Relaxed structures from a DFT study of Ni substituting for Si at the coincidence interface of Pnma NiSi(010) with two sheets of graphene

They can include metastable forms and reference structures, such as a clean host or a free molecule. Learned potentials proposed many of the starting structures, and made any amorphous part.

A periodic cell (C84Ni65Si65), relaxed in r2SCAN+rVV10 with the first 58 atoms held:
214
Lattice="5.0979 5.5565 0 -10.1958 11.1131 0 0.3987 -1.5391 21.9629" pbc="T T T"
C 0.135 -0.316 16.065
C -0.919 0.656 16.063
C 1.834 1.535 16.065
C -0.594 2.065 16.065
C 0.781 2.507 16.068
C -3.021 2.595 16.069
C -1.647 3.036 16.068
C 3.533 3.387 16.069
C 1.106 3.917 16.067
C -1.322 4.446 16.077
C 2.48 4.359 16.07
C 0.053 4.889 16.073
C -3.749 4.976 16.093
C -2.375 5.417 16.093
C 2.805 5.77 16.07
C -4.802 5.947 16.101
C 0.378 6.3 16.075
C 1.752 6.742 16.068
C -2.049 6.828 16.102
C -0.675 7.27 16.094
C -4.477 7.357 16.11
C -3.103 7.799 16.105
C -6.905 7.886 16.104
C -5.531 8.328 16.111
C -0.35 8.68 16.095
C -7.959 8.858 16.09
C 1.024 9.122 16.084
C -2.778 9.209 16.11
C -5.206 9.739 16.106
C -1.403 9.651 16.106
C -3.831 10.181 16.111
C -7.634 10.268 16.077
C -6.26 10.71 16.086
C -1.078 11.061 16.106
C -8.687 11.239 16.065
C -3.506 11.59 16.111
C -2.132 12.033 16.112
C -5.935 12.12 16.08
C -4.56 12.562 16.097
C -6.988 13.09 16.068
C -4.235 13.972 16.084
C -5.289 14.943 16.072
Si -0.189 -0.457 19.531
Si -2.741 3.088 19.543
Si 2.358 3.109 19.535
Si -5.304 5.098 19.546
Si -0.199 5.089 19.543
Si -2.754 8.647 19.548
Si -7.851 8.66 19.534
Si -5.306 10.656 19.54
Ni 0.627 1.664 19.604
Ni -1.927 6.532 19.612
Ni 3.173 6.527 19.611
Ni -4.482 7.213 19.619
Ni 0.625 7.204 19.621
Ni -7.029 12.102 19.615
Ni -1.935 12.096 19.614
Ni -4.481 12.772 19.607
Si -3.156 4.692 0.84
Si -5.73 6.573 0.828
Si -0.611 6.556 0.844
Si -3.177 10.256 0.834
Si -5.731 12.135 0.839
Si -0.606 1.008 0.855
Ni -2.289 2.507 0.872
Ni 0.258 3.203 0.876
Si 1.938 4.714 0.852
Ni -7.412 8.08 0.873
Ni -2.3 8.063 0.865
Ni 0.257 8.748 0.872
Ni -4.86 8.759 0.869
Si -8.279 10.282 0.852
Ni -7.404 13.636 0.887
Ni -4.856 14.327 0.872
Si 1.196 1.946 2.548
Si -1.33 3.778 2.525
Ni -4.766 5.288 2.487
Ni 0.35 5.287 2.524
Ni -2.205 5.966 2.51
Ni 2.902 5.976 2.536
Si -3.903 7.459 2.49
Si 1.218 7.469 2.511
Si -1.359 9.347 2.499
Si -6.471 9.37 2.508
Ni -9.859 10.868 2.545
Ni -4.776 10.866 2.501
Ni -7.32 11.547 2.538
Ni -2.229 11.535 2.498
Si -3.916 13.047 2.514
Si -6.445 14.91 2.536
Si -3.162 4.684 4.143
Si -5.736 6.57 4.137
Ni -2.311 8.059 4.136
Ni 0.25 8.747 4.138
Ni -4.868 8.758 4.115
Si -3.184 10.245 4.144
Si -0.607 1.017 4.223
Ni -2.29 2.515 4.187
Ni 0.256 3.205 4.222
Si 1.945 4.721 4.211
Si -0.595 6.565 4.166
Ni -7.414 8.082 4.155
Si -8.273 10.282 4.213
Si -5.713 12.14 4.183
Ni -7.397 13.652 4.211
Ni -4.852 14.327 4.186
Ni -2.222 5.992 5.745
Ni -4.792 5.273 5.766
Ni 0.347 5.291 5.842
Si -3.953 7.496 5.811
Si -6.399 9.349 5.819
Si -1.357 9.321 5.797
Ni -4.754 10.863 5.827
Ni -2.24 11.497 5.792
Ni -7.302 11.56 5.849
Si 1.214 1.973 5.928
Si -1.363 3.802 5.891
Si 3.788 3.785 5.904
Ni 2.885 5.999 5.882
Si 1.222 7.518 5.859
Ni -9.865 10.889 5.894
Si -3.899 13.053 5.859
Ni -2.341 8.023 7.334
Si -3.248 4.896 7.438
Si -5.757 6.496 7.389
Si -0.626 6.589 7.449
Ni -7.392 8.099 7.386
Ni 0.213 8.784 7.443
Si 1.924 4.702 7.539
Si -3.172 10.14 7.462
Si -8.222 10.236 7.502
Si -5.683 12.121 7.51
Ni -4.806 14.304 7.54
Si -0.656 1.084 7.561
Ni 2.829 2.534 7.572
Ni -2.334 2.646 7.605
Ni 0.233 3.22 7.624
Ni -4.898 8.674 7.557
Ni 0.405 -0.24 9.009
Ni 0.361 5.376 9.034
Ni 2.854 6.044 9.032
Ni -2.147 6.223 9.134
Ni -4.649 10.858 9.075
Ni -7.25 11.465 9.072
Si 1.243 1.829 9.174
Si -1.369 4.027 9.206
Si 3.712 4.01 9.176
Si 1.081 7.469 9.243
Si -6.414 9.398 9.198
Si -3.511 12.926 9.249
Si -1.296 8.527 9.339
Ni -6.331 7.156 9.418
Ni -3.605 4.102 9.464
Si -4.306 6.313 9.557
Si -2.328 10.728 9.636
Ni -5.644 13.164 9.602
C 0.105 -0.379 12.683
C 0.429 1.031 12.686
C 1.804 1.473 12.687
C -1.999 1.56 12.704
C -0.624 2.002 12.694
C 2.127 2.884 12.684
C 3.502 3.327 12.68
C -0.3 3.413 12.707
C 1.075 3.855 12.695
C -1.353 4.384 12.743
C 3.827 4.736 12.684
C 1.399 5.265 12.704
C 2.774 5.707 12.692
C 0.346 6.235 12.737
C 2.046 8.088 12.742
C -6.61 9.233 12.749
C -9.038 9.763 12.698
C -7.663 10.205 12.712
C -4.911 11.085 12.745
C -7.34 11.614 12.695
C -5.964 12.056 12.7
C -5.639 13.467 12.681
C -4.263 13.91 12.711
C -2.727 3.941 12.761
C -3.779 4.912 12.793
C -1.028 5.793 12.756
C -3.455 6.322 12.805
C -2.08 6.764 12.788
C -5.882 6.852 12.807
C -4.507 7.294 12.808
C 0.671 7.645 12.758
C -6.934 7.824 12.777
C -1.756 8.174 12.798
C -0.381 8.617 12.79
C -4.183 8.704 12.792
C -2.809 9.145 12.806
C -5.235 9.676 12.762
C -0.057 10.027 12.802
C -2.484 10.556 12.802
C -1.108 10.999 12.814
C -3.538 11.529 12.776
C -3.211 12.938 12.758
Si 1.612 0.402 21.147
Si -0.925 2.234 21.144
Si -3.484 5.944 21.143
Si 1.621 5.94 21.147
Si -6.044 7.805 21.146
Si -0.934 7.796 21.145
Si -3.492 11.513 21.146
Si -6.033 13.358 21.15
Ni -4.37 3.762 21.156
Ni 0.734 3.762 21.153
Ni -1.818 4.419 21.157
Ni 3.288 4.426 21.16
Ni -9.469 9.33 21.153
Ni -4.381 9.328 21.156
Ni -6.925 9.988 21.154
Ni -1.83 9.983 21.152

A periodic cell (C84Ni66Si64), relaxed in r2SCAN+rVV10 with the first 58 atoms held:
214
Lattice="5.0979 5.5565 0 -10.1958 11.1131 0 0.3987 -1.5391 21.9629" pbc="T T T"
C 0.135 -0.316 16.065
C -0.919 0.656 16.063
C 1.834 1.535 16.065
C -0.594 2.065 16.065
C 0.781 2.507 16.068
C -3.021 2.595 16.069
C -1.647 3.036 16.068
C 3.533 3.387 16.069
C 1.106 3.917 16.067
C -1.322 4.446 16.077
C 2.48 4.359 16.07
C 0.053 4.889 16.073
C -3.749 4.976 16.093
C -2.375 5.417 16.093
C 2.805 5.77 16.07
C -4.802 5.947 16.101
C 0.378 6.3 16.075
C 1.752 6.742 16.068
C -2.049 6.828 16.102
C -0.675 7.27 16.094
C -4.477 7.357 16.11
C -3.103 7.799 16.105
C -6.905 7.886 16.104
C -5.531 8.328 16.111
C -0.35 8.68 16.095
C -7.959 8.858 16.09
C 1.024 9.122 16.084
C -2.778 9.209 16.11
C -5.206 9.739 16.106
C -1.403 9.651 16.106
C -3.831 10.181 16.111
C -7.634 10.268 16.077
C -6.26 10.71 16.086
C -1.078 11.061 16.106
C -8.687 11.239 16.065
C -3.506 11.59 16.111
C -2.132 12.033 16.112
C -5.935 12.12 16.08
C -4.56 12.562 16.097
C -6.988 13.09 16.068
C -4.235 13.972 16.084
C -5.289 14.943 16.072
Si -0.189 -0.457 19.531
Si -2.741 3.088 19.543
Si 2.358 3.109 19.535
Si -5.304 5.098 19.546
Si -0.199 5.089 19.543
Si -2.754 8.647 19.548
Si -7.851 8.66 19.534
Si -5.306 10.656 19.54
Ni 0.627 1.664 19.604
Ni -1.927 6.532 19.612
Ni 3.173 6.527 19.611
Ni -4.482 7.213 19.619
Ni 0.625 7.204 19.621
Ni -7.029 12.102 19.615
Ni -1.935 12.096 19.614
Ni -4.481 12.772 19.607
Si -3.163 4.694 0.848
Si -5.726 6.563 0.84
Si -3.178 10.251 0.834
Si -5.733 12.133 0.841
Si -0.61 1.009 0.857
Ni -2.293 2.507 0.88
Ni 0.252 3.203 0.88
Si 1.931 4.713 0.858
Si -0.614 6.552 0.853
Ni -7.408 8.076 0.875
Ni -2.302 8.059 0.87
Ni 0.255 8.745 0.883
Ni -4.859 8.753 0.866
Si -8.279 10.277 0.855
Ni -7.408 13.636 0.888
Ni -4.857 14.325 0.874
Si -1.337 3.779 2.537
Ni -4.766 5.283 2.513
Ni 0.343 5.285 2.535
Ni -2.212 5.963 2.517
Ni 2.897 5.973 2.543
Si -3.911 7.459 2.502
Si 1.215 7.469 2.528
Si -1.358 9.343 2.507
Si -6.459 9.361 2.516
Ni -9.864 10.87 2.545
Ni -4.774 10.859 2.5
Ni -7.324 11.548 2.533
Ni -2.23 11.53 2.5
Si -3.913 13.042 2.511
Si -6.452 14.911 2.538
Si 1.188 1.952 2.558
Ni -2.323 8.061 4.13
Si -3.189 10.229 4.144
Si -0.609 1.02 4.227
Ni -2.293 2.518 4.197
Ni 0.237 3.208 4.248
Si -3.155 4.691 4.185
Si 1.929 4.715 4.218
Si -5.749 6.556 4.155
Si -0.608 6.567 4.174
Ni -7.415 8.079 4.154
Ni -4.866 8.733 4.154
Ni 0.249 8.735 4.157
Si -8.271 10.28 4.202
Si -5.714 12.14 4.17
Ni -7.401 13.648 4.207
Ni -4.85 14.325 4.175
Ni -4.809 5.235 5.717
Ni -2.166 6.012 5.75
Si -3.95 7.392 5.843
Si -1.399 9.294 5.828
Si -6.408 9.352 5.808
Ni -4.767 10.855 5.816
Ni -2.27 11.483 5.787
Ni -7.291 11.56 5.839
Si 1.215 1.957 5.922
Si -1.44 3.847 5.938
Si 3.789 3.789 5.888
Ni 0.334 5.305 5.859
Ni 2.876 5.997 5.87
Si 1.234 7.554 5.888
Ni -9.856 10.875 5.884
Si -3.899 13.053 5.851
Si -5.814 6.331 7.42
Ni -2.415 7.994 7.443
Ni -7.367 8.082 7.36
Si -0.653 1.077 7.548
Si 1.94 4.695 7.524
Si -0.649 6.618 7.454
Ni 0.205 8.811 7.453
Si -8.207 10.236 7.493
Si -3.225 10.15 7.461
Si -5.667 12.129 7.506
Ni -4.792 14.313 7.528
Ni 2.843 2.538 7.552
Ni -2.332 2.603 7.605
Ni 0.235 3.215 7.581
Ni -4.893 8.604 7.595
Ni -3.332 5.166 7.778
Si -1.531 4.286 8.801
Ni 0.421 -0.227 9.002
Ni 0.396 5.356 9.007
Ni 2.857 6.053 9.027
Si -4.015 6.977 9.084
Ni -4.622 10.901 9.103
Ni -7.257 11.509 9.054
Si 1.232 1.87 9.151
Si 3.713 4.032 9.163
Si 1.113 7.497 9.158
Si -6.423 9.466 9.184
Ni -0.24 10.619 9.208
Si -3.499 13.028 9.251
Ni -1.9 6.453 9.383
Si -1.117 8.555 9.416
Ni -6.322 7.287 9.478
Ni -5.641 13.193 9.59
Si -2.397 10.84 9.715
C 0.175 -0.329 12.669
C 0.499 1.081 12.666
C 1.874 1.523 12.674
C -1.929 1.61 12.664
C -0.554 2.052 12.661
C 2.197 2.933 12.667
C 3.572 3.377 12.669
C -0.23 3.462 12.665
C 1.145 3.905 12.663
C -2.657 3.992 12.695
C -1.282 4.433 12.684
C 3.897 4.786 12.667
C -3.709 4.963 12.727
C 1.469 5.315 12.668
C -0.958 5.843 12.701
C 2.844 5.757 12.662
C 0.417 6.286 12.692
C -3.385 6.372 12.744
C -2.01 6.814 12.731
C 0.741 7.695 12.706
C 2.116 8.138 12.685
C -0.311 8.667 12.743
C -6.54 9.285 12.739
C -5.165 9.726 12.749
C -8.968 9.813 12.691
C -7.593 10.256 12.706
C -4.841 11.136 12.741
C -7.27 11.665 12.69
C -5.894 12.106 12.698
C -5.569 13.518 12.678
C -4.193 13.961 12.708
C -5.811 6.903 12.771
C -4.437 7.345 12.763
C -6.864 7.875 12.757
C -1.686 8.225 12.758
C -4.112 8.754 12.764
C -2.738 9.195 12.775
C 0.014 10.078 12.751
C -2.413 10.607 12.781
C -1.037 11.05 12.782
C -3.468 11.581 12.77
C -3.142 12.989 12.752
Si 1.61 0.403 21.15
Si -0.927 2.232 21.148
Si -3.484 5.941 21.143
Si -6.045 7.803 21.148
Si -3.49 11.512 21.147
Ni -4.371 3.761 21.157
Ni 0.731 3.763 21.155
Ni -1.819 4.417 21.159
Ni 3.285 4.426 21.166
Si 1.619 5.943 21.153
Si -0.932 7.792 21.151
Ni -9.47 9.33 21.154
Ni -4.382 9.327 21.155
Ni -6.927 9.987 21.158
Ni -1.828 9.98 21.155
Si -6.035 13.358 21.152

A periodic cell (C84Ni66Si64), relaxed in r2SCAN+rVV10 with the first 58 atoms held:
214
Lattice="5.0979 5.5565 0 -10.1958 11.1131 0 0.3987 -1.5391 21.9629" pbc="T T T"
C 0.135 -0.316 16.065
C -0.919 0.656 16.063
C 1.834 1.535 16.065
C -0.594 2.065 16.065
C 0.781 2.507 16.068
C -3.021 2.595 16.069
C -1.647 3.036 16.068
C 3.533 3.387 16.069
C 1.106 3.917 16.067
C -1.322 4.446 16.077
C 2.48 4.359 16.07
C 0.053 4.889 16.073
C -3.749 4.976 16.093
C -2.375 5.417 16.093
C 2.805 5.77 16.07
C -4.802 5.947 16.101
C 0.378 6.3 16.075
C 1.752 6.742 16.068
C -2.049 6.828 16.102
C -0.675 7.27 16.094
C -4.477 7.357 16.11
C -3.103 7.799 16.105
C -6.905 7.886 16.104
C -5.531 8.328 16.111
C -0.35 8.68 16.095
C -7.959 8.858 16.09
C 1.024 9.122 16.084
C -2.778 9.209 16.11
C -5.206 9.739 16.106
C -1.403 9.651 16.106
C -3.831 10.181 16.111
C -7.634 10.268 16.077
C -6.26 10.71 16.086
C -1.078 11.061 16.106
C -8.687 11.239 16.065
C -3.506 11.59 16.111
C -2.132 12.033 16.112
C -5.935 12.12 16.08
C -4.56 12.562 16.097
C -6.988 13.09 16.068
C -4.235 13.972 16.084
C -5.289 14.943 16.072
Si -0.189 -0.457 19.531
Si -2.741 3.088 19.543
Si 2.358 3.109 19.535
Si -5.304 5.098 19.546
Si -0.199 5.089 19.543
Si -2.754 8.647 19.548
Si -7.851 8.66 19.534
Si -5.306 10.656 19.54
Ni 0.627 1.664 19.604
Ni -1.927 6.532 19.612
Ni 3.173 6.527 19.611
Ni -4.482 7.213 19.619
Ni 0.625 7.204 19.621
Ni -7.029 12.102 19.615
Ni -1.935 12.096 19.614
Ni -4.481 12.772 19.607
Si -0.617 1.022 0.843
Si -5.72 6.553 0.846
Si -3.172 10.245 0.84
Si -8.265 10.264 0.839
Si -5.723 12.129 0.832
Ni -2.307 2.515 0.881
Ni 0.245 3.21 0.889
Si -3.177 4.7 0.852
Si 1.917 4.719 0.858
Si -0.615 6.554 0.866
Ni -7.402 8.066 0.872
Ni -2.303 8.058 0.878
Ni -4.856 8.749 0.867
Ni 0.246 8.749 0.882
Ni -7.401 13.635 0.874
Ni -4.848 14.319 0.86
Si 1.207 1.927 2.521
Si -1.361 3.783 2.545
Ni -4.772 5.284 2.533
Ni -2.225 5.967 2.524
Ni 2.892 5.99 2.512
Si -3.913 7.466 2.516
Si -1.349 9.323 2.542
Si -6.457 9.352 2.513
Ni -9.851 10.861 2.504
Ni -4.771 10.852 2.5
Ni -7.307 11.536 2.514
Ni -2.228 11.52 2.508
Si -3.909 13.034 2.506
Si -6.435 14.919 2.501
Ni 0.325 5.302 2.563
Si 1.194 7.495 2.555
Si -0.598 1.025 4.175
Ni -2.312 2.519 4.213
Ni 0.263 3.186 4.168
Si -3.169 4.699 4.206
Si 1.985 4.698 4.155
Si -5.747 6.558 4.173
Si -0.655 6.581 4.212
Ni -7.424 8.079 4.152
Ni -2.342 8.06 4.184
Ni -4.877 8.742 4.164
Ni 0.239 8.745 4.232
Si -3.2 10.235 4.156
Si -8.28 10.28 4.185
Si -5.703 12.128 4.172
Ni -7.371 13.646 4.162
Ni -4.853 14.321 4.161
Ni 0.392 5.24 5.669
Si 1.253 1.947 5.835
Ni -4.804 5.27 5.809
Ni -2.249 5.965 5.846
Ni 2.93 6.034 5.809
Si -6.443 9.362 5.81
Ni -2.284 11.507 5.778
Ni -7.293 11.557 5.824
Si -1.383 3.85 5.868
Si 3.771 3.816 5.881
Si -3.958 7.449 5.863
Si 1.146 7.408 5.942
Si -1.386 9.294 5.873
Ni -9.852 10.89 5.861
Ni -4.784 10.863 5.857
Si -3.935 13.077 5.868
Ni 0.272 3.264 7.356
Si 1.864 4.893 7.436
Si -5.904 6.46 7.415
Ni -7.442 8.131 7.387
Ni 0.276 8.794 7.43
Si -3.201 10.138 7.438
Si -0.608 1.135 7.524
Ni -2.364 8.008 7.458
Si -8.27 10.278 7.51
Si -5.727 12.169 7.514
Ni -4.859 14.359 7.548
Ni 2.8 2.609 7.55
Ni -2.271 2.687 7.622
Ni -4.922 8.657 7.568
Si -3.235 4.877 7.672
Ni -0.298 6.191 7.782
Ni 0.362 -0.142 9.033
Si -1.118 4.279 8.953
Ni 2.937 6.112 9.046
Si 1.155 7.367 9.086
Ni -0.093 10.681 9.068
Ni -4.643 10.896 9.054
Ni -7.319 11.537 9.059
Si 1.212 2.011 9.242
Ni -2.207 6.271 9.205
Si -4.136 7.212 9.196
Si -6.472 9.487 9.194
Si 3.584 4.043 9.284
Si -1.012 8.344 9.301
Si -3.553 12.991 9.258
Ni 1.134 4.299 9.447
Ni -6.384 7.284 9.502
Si -2.326 10.776 9.609
Ni -5.688 13.203 9.585
C 0.154 -0.33 12.683
C 0.477 1.08 12.683
C 1.853 1.522 12.691
C -1.95 1.609 12.683
C -0.575 2.052 12.683
C 2.176 2.932 12.692
C 3.55 3.376 12.69
C -0.252 3.461 12.689
C 1.123 3.903 12.682
C -2.679 3.99 12.706
C -1.304 4.432 12.701
C 3.875 4.785 12.686
C -3.731 4.962 12.73
C 1.448 5.315 12.684
C -0.979 5.842 12.711
C 2.823 5.757 12.683
C 0.395 6.285 12.701
C -3.406 6.371 12.744
C -2.031 6.813 12.734
C 0.72 7.695 12.712
C -6.886 7.873 12.75
C 2.095 8.137 12.698
C -0.332 8.666 12.739
C -6.561 9.283 12.734
C -5.186 9.724 12.741
C -8.989 9.812 12.698
C -0.008 10.076 12.746
C -7.614 10.254 12.708
C -4.862 11.134 12.734
C -7.291 11.663 12.697
C -5.915 12.105 12.701
C -3.164 12.987 12.745
C -5.591 13.516 12.689
C -4.215 13.959 12.712
C -5.833 6.901 12.763
C -4.458 7.343 12.758
C -1.707 8.223 12.75
C -4.134 8.752 12.755
C -2.759 9.194 12.764
C -2.435 10.605 12.768
C -1.059 11.048 12.77
C -3.489 11.578 12.759
Si -3.483 5.94 21.144
Si -6.041 7.8 21.147
Si -3.486 11.504 21.139
Si -6.035 13.364 21.146
Si 1.61 0.408 21.151
Si -0.93 2.233 21.151
Ni -4.372 3.76 21.153
Ni 0.727 3.766 21.162
Ni -1.82 4.417 21.165
Ni 3.279 4.429 21.163
Si 1.612 5.946 21.155
Si -0.935 7.789 21.152
Ni -9.47 9.333 21.152
Ni -4.377 9.323 21.151
Ni -6.925 9.987 21.152
Ni -1.825 9.975 21.16

A periodic cell (C84Ni65Si65), relaxed in r2SCAN+rVV10 with the first 58 atoms held:
214
Lattice="5.0979 5.5565 0 -10.1958 11.1131 0 0.3987 -1.5391 21.9629" pbc="T T T"
C 0.135 -0.316 16.065
C -0.919 0.656 16.063
C 1.834 1.535 16.065
C -0.594 2.065 16.065
C 0.781 2.507 16.068
C -3.021 2.595 16.069
C -1.647 3.036 16.068
C 3.533 3.387 16.069
C 1.106 3.917 16.067
C -1.322 4.446 16.077
C 2.48 4.359 16.07
C 0.053 4.889 16.073
C -3.749 4.976 16.093
C -2.375 5.417 16.093
C 2.805 5.77 16.07
C -4.802 5.947 16.101
C 0.378 6.3 16.075
C 1.752 6.742 16.068
C -2.049 6.828 16.102
C -0.675 7.27 16.094
C -4.477 7.357 16.11
C -3.103 7.799 16.105
C -6.905 7.886 16.104
C -5.531 8.328 16.111
C -0.35 8.68 16.095
C -7.959 8.858 16.09
C 1.024 9.122 16.084
C -2.778 9.209 16.11
C -5.206 9.739 16.106
C -1.403 9.651 16.106
C -3.831 10.181 16.111
C -7.634 10.268 16.077
C -6.26 10.71 16.086
C -1.078 11.061 16.106
C -8.687 11.239 16.065
C -3.506 11.59 16.111
C -2.132 12.033 16.112
C -5.935 12.12 16.08
C -4.56 12.562 16.097
C -6.988 13.09 16.068
C -4.235 13.972 16.084
C -5.289 14.943 16.072
Si -0.189 -0.457 19.531
Si -2.741 3.088 19.543
Si 2.358 3.109 19.535
Si -5.304 5.098 19.546
Si -0.199 5.089 19.543
Si -2.754 8.647 19.548
Si -7.851 8.66 19.534
Si -5.306 10.656 19.54
Ni 0.627 1.664 19.604
Ni -1.927 6.532 19.612
Ni 3.173 6.527 19.611
Ni -4.482 7.213 19.619
Ni 0.625 7.204 19.621
Ni -7.029 12.102 19.615
Ni -1.935 12.096 19.614
Ni -4.481 12.772 19.607
Si -0.614 1.015 0.85
Si -3.166 4.697 0.847
Si -5.727 6.56 0.839
Si -8.274 10.271 0.846
Si -3.177 10.253 0.837
Si -5.73 12.131 0.838
Ni -2.298 2.511 0.88
Ni 0.252 3.207 0.885
Si 1.931 4.717 0.854
Si -0.616 6.557 0.85
Ni -7.408 8.071 0.876
Ni -2.304 8.06 0.869
Ni 0.25 8.749 0.877
Ni -4.858 8.752 0.869
Ni -7.405 13.636 0.883
Ni -4.854 14.322 0.87
Si 1.196 1.939 2.54
Si -1.342 3.789 2.529
Ni -4.769 5.285 2.511
Ni 0.339 5.296 2.537
Ni -2.214 5.968 2.518
Ni 2.895 5.981 2.532
Si -3.911 7.461 2.505
Si 1.203 7.477 2.529
Si -1.358 9.339 2.514
Si -6.463 9.358 2.513
Ni -9.86 10.866 2.525
Ni -4.776 10.857 2.506
Ni -7.319 11.54 2.525
Ni -2.229 11.525 2.51
Si -3.916 13.04 2.513
Si -6.448 14.918 2.522
Si -0.605 1.006 4.21
Ni -2.288 2.516 4.183
Ni 0.254 3.207 4.209
Si -3.162 4.696 4.179
Si 1.948 4.72 4.208
Si -5.735 6.555 4.164
Si -0.63 6.572 4.187
Ni -7.42 8.076 4.151
Ni -2.327 8.056 4.156
Ni -4.871 8.74 4.153
Ni 0.243 8.754 4.17
Si -3.195 10.233 4.15
Si -8.28 10.275 4.198
Si -5.716 12.137 4.176
Ni -7.392 13.648 4.184
Ni -4.862 14.325 4.173
Ni -4.779 5.263 5.807
Ni 0.327 5.311 5.829
Ni -2.245 5.963 5.843
Si -3.944 7.46 5.842
Si -1.381 9.311 5.835
Si -6.432 9.355 5.809
Ni -4.778 10.864 5.836
Ni -7.289 11.544 5.843
Ni -2.27 11.514 5.765
Si 1.241 1.92 5.857
Si -1.379 3.79 5.889
Si 3.763 3.78 5.909
Ni 2.896 6.011 5.874
Si 1.249 7.529 5.858
Ni -9.866 10.861 5.882
Si -3.925 13.075 5.867
Ni 0.261 3.185 7.429
Si -5.882 6.452 7.407
Ni -7.412 8.114 7.392
Ni 0.247 8.772 7.441
Si -3.195 10.187 7.432
Si 1.87 4.768 7.482
Si -0.605 6.569 7.483
Ni -2.37 8.04 7.463
Si -8.251 10.251 7.518
Si -5.694 12.141 7.525
Si -0.626 1.067 7.566
Ni 2.807 2.554 7.593
Ni -4.888 8.66 7.553
Ni -4.842 14.327 7.558
Ni -2.271 2.662 7.674
Si -3.209 4.796 7.656
Ni 0.37 -0.231 9.048
Ni -5.083 5.142 9.029
Ni 2.837 6.059 9.036
Si -1.025 4.205 9.059
Ni -2.097 6.196 9.111
Ni -4.618 10.878 9.078
Ni -7.266 11.48 9.076
Si 1.221 1.847 9.249
Si -4.054 7.218 9.159
Si 1.106 7.406 9.17
Si -6.425 9.437 9.211
Si 3.642 4.008 9.313
Si -3.493 12.949 9.276
Si -1.06 8.461 9.419
Ni 1.275 4.052 9.534
Ni -6.323 7.243 9.511
Si -2.25 10.721 9.6
Ni -5.628 13.167 9.604
C 0.181 -0.375 12.696
C 0.505 1.035 12.695
C 1.88 1.477 12.704
C -1.923 1.564 12.696
C -0.548 2.006 12.695
C 2.204 2.886 12.702
C 3.578 3.33 12.704
C -0.225 3.415 12.698
C -2.651 3.945 12.717
C 1.151 3.858 12.688
C -1.277 4.387 12.711
C 3.903 4.74 12.7
C -3.703 4.917 12.739
C 1.475 5.27 12.695
C 2.851 5.711 12.696
C -0.952 5.797 12.722
C 0.422 6.24 12.714
C -2.004 6.768 12.746
C 0.747 7.649 12.728
C 2.122 8.092 12.711
C -6.534 9.238 12.744
C -8.962 9.767 12.71
C -7.587 10.209 12.719
C -4.835 11.089 12.743
C -7.264 11.618 12.708
C -5.888 12.06 12.711
C -5.563 13.471 12.701
C -4.187 13.914 12.722
C -3.379 6.326 12.753
C -5.805 6.856 12.77
C -4.431 7.297 12.767
C -6.858 7.828 12.759
C -1.68 8.178 12.764
C -0.305 8.621 12.754
C -4.107 8.707 12.766
C -2.733 9.149 12.776
C -5.159 9.679 12.751
C 0.02 10.031 12.756
C -2.408 10.56 12.777
C -1.032 11.003 12.777
C -3.462 11.533 12.767
C -3.136 12.941 12.754
Si 1.611 0.405 21.15
Si -0.927 2.232 21.148
Si -3.486 5.942 21.143
Si -6.043 7.8 21.149
Si -0.935 7.793 21.148
Si -3.49 11.509 21.144
Si -6.034 13.36 21.149
Ni -4.371 3.76 21.156
Ni 0.73 3.763 21.158
Ni -1.82 4.418 21.158
Ni 3.284 4.428 21.159
Si 1.618 5.944 21.151
Ni -9.47 9.331 21.154
Ni -4.381 9.325 21.155
Ni -6.926 9.986 21.153
Ni -1.829 9.98 21.154
